Relaxed surfaces of Co2WN3 (Cmc21)

Miller indices refer to the conventional cell with roughly a = 9.4 Å, b = 5.5 Å, c = 5.1 Å. A slab's termination, or an adsorbate's site, needn't be the most stable one. Unless it was free, the lattice is the bulk crystal's, which may come from another functional.

A (310) slab (16 Co, 24 N and 8 W atoms, net moment 14 μB), relaxed in r2SCAN with the first 24 atoms held:
48
Lattice="5.3097 0 0 0.1498 9.4406 0 0 0 23.9273" pbc="T T F"
Co 2.538 2.306 10.108
N 0.594 2.378 10.13
N 0.638 5.506 10.104
Co 2.63 5.478 10.068
W 3.088 8.648 10.113
N 1.109 8.655 10.123
Co 5.302 7.207 10.933
W 0.134 0.775 10.989
N 3.499 0.839 11.041
N 3.276 3.875 10.954
N 3.33 7.011 10.992
Co 5.239 3.964 11.16
N 0.565 0.833 12.803
Co 2.557 0.805 12.767
N 1.037 3.982 12.822
W 3.016 3.975 12.811
N 0.671 7.146 12.829
Co 2.616 7.074 12.807
Co 5.23 2.534 13.631
N 3.257 2.338 13.69
W 0.212 5.542 13.687
N 3.576 5.607 13.739
N 3.354 8.643 13.652
Co 5.316 8.732 13.859
N 0.969 3.907 7.37
N 0.633 7.117 7.533
N 0.742 0.651 7.721
Co 2.45 6.973 7.668
W 2.777 3.892 7.785
Co 2.418 0.87 7.871
Co 0.187 2.297 8.126
N 3.582 2.283 8.226
N 3.636 5.547 8.219
N 3.418 8.597 8.248
W 0.271 5.484 8.278
Co 5.347 8.67 8.434
N 0.909 5.52 15.449
W 3.079 8.684 15.539
Co 2.903 2.468 15.6
N 0.935 2.422 15.713
Co 2.85 5.388 15.668
N 1.134 8.642 15.654
Co 5.192 3.953 15.935
Co 5.259 7.111 16.038
W 0.085 0.828 16.065
N 3.432 7.076 16.296
N 3.505 3.902 16.392
N 3.579 0.811 16.495
